Relaxed structures: I-42d CuAlSe2(110) on Pa-3 SrN2O6(110)

2 cells of CuAlSe2(110) on 1 of SrN2O6(110), with [1-10] along [001]; the film is strained by −1.3% and −2.5% in the plane and +1.5% along its normal. The learned potential PET-MAD placed the film on the substrate, for up to three pairs of terminations. DFT then relaxed up to 6 Å on each side of the interface, with the rest of the substrate held and the rest of the film rigid, and the same atoms of each slab alone.

The strained slab of I-42d CuAlSe2(110) alone (24 Al, 24 Cu and 48 Se atoms), relaxed in r2SCAN+rVV10:
96
Lattice="7.684 0 0 0 10.8668 0 0 0 36" pbc="T T F"
Se 4.207 0.173 6.553
Se 0.365 5.607 6.553
Se 0.35 0.124 6.977
Se 4.191 5.557 6.977
Al 2.408 1.078 7.63
Cu 5.986 1.171 7.632
Al 6.25 6.511 7.629
Cu 2.144 6.604 7.632
Cu 0.26 4.675 8.738
Cu 4.103 10.108 8.738
Se 2.123 2.996 8.992
Al 4.111 4.297 8.979
Se 5.965 8.429 8.992
Al 0.269 9.73 8.978
Se 6.126 3.012 9.061
Se 2.285 8.445 9.061
Se 0.317 0.196 10.989
Se 4.167 0.231 10.983
Cu 2.224 1.638 10.97
Al 6.105 1.622 10.999
Se 4.159 5.629 10.989
Se 0.325 5.665 10.983
Al 2.263 7.055 10.999
Cu 6.066 7.071 10.97
Se 2.236 2.936 13.009
Se 6.079 2.933 12.986
Al 0.315 4.328 12.996
Cu 4.159 4.346 12.992
Se 2.237 8.366 12.986
Se 6.078 8.369 13.009
Cu 0.317 9.78 12.992
Al 4.157 9.761 12.996
Se 0.317 0.215 15.009
Se 4.158 0.22 14.986
Al 2.236 1.61 14.999
Cu 6.081 1.631 14.999
Se 4.159 5.649 15.009
Se 0.316 5.653 14.986
Al 6.078 7.044 14.999
Cu 2.239 7.064 14.999
Se 2.237 2.933 16.989
Se 6.078 2.936 17.012
Cu 0.317 4.346 16.994
Al 4.157 4.328 16.999
Se 2.236 8.369 17.012
Se 6.079 8.366 16.989
Al 0.315 9.761 16.999
Cu 4.159 9.78 16.994
Se 0.316 0.22 18.989
Se 4.159 0.215 19.011
Cu 2.239 1.631 19.002
Al 6.078 1.61 19.002
Se 0.317 5.649 19.011
Se 4.158 5.653 18.989
Al 2.236 7.044 19.002
Cu 6.081 7.064 19.002
Se 2.236 2.936 21.015
Se 6.079 2.933 20.991
Al 0.315 4.328 21.002
Cu 4.159 4.346 20.997
Se 2.237 8.366 20.991
Se 6.078 8.369 21.015
Cu 0.317 9.78 20.997
Al 4.157 9.761 21.002
Se 0.317 0.215 23.014
Se 4.158 0.22 22.991
Al 2.236 1.61 23.004
Cu 6.081 1.631 23.005
Se 4.159 5.649 23.014
Se 0.316 5.653 22.991
Al 6.078 7.044 23.004
Cu 2.239 7.064 23.005
Se 6.079 2.917 25.005
Se 2.249 2.953 25.005
Al 4.186 4.339 24.999
Cu 0.306 4.355 25.026
Se 2.237 8.35 25.005
Se 6.091 8.386 25.005
Al 0.344 9.773 24.999
Cu 4.148 9.788 25.026
Se 0.365 0.297 26.928
Se 4.207 5.731 26.928
Se 4.044 0.275 27.002
Al 6.031 1.571 27.008
Se 0.202 5.709 27.002
Al 2.189 7.005 27.008
Cu 2.175 1.971 27.247
Cu 6.017 7.404 27.247
Al 0.475 3.798 28.372
Cu 4.069 3.89 28.351
Al 4.317 9.232 28.372
Cu 0.227 9.324 28.351
Se 6.109 2.827 29.007
Se 2.267 8.26 29.007
Se 2.283 2.903 29.43
Se 6.125 8.337 29.43
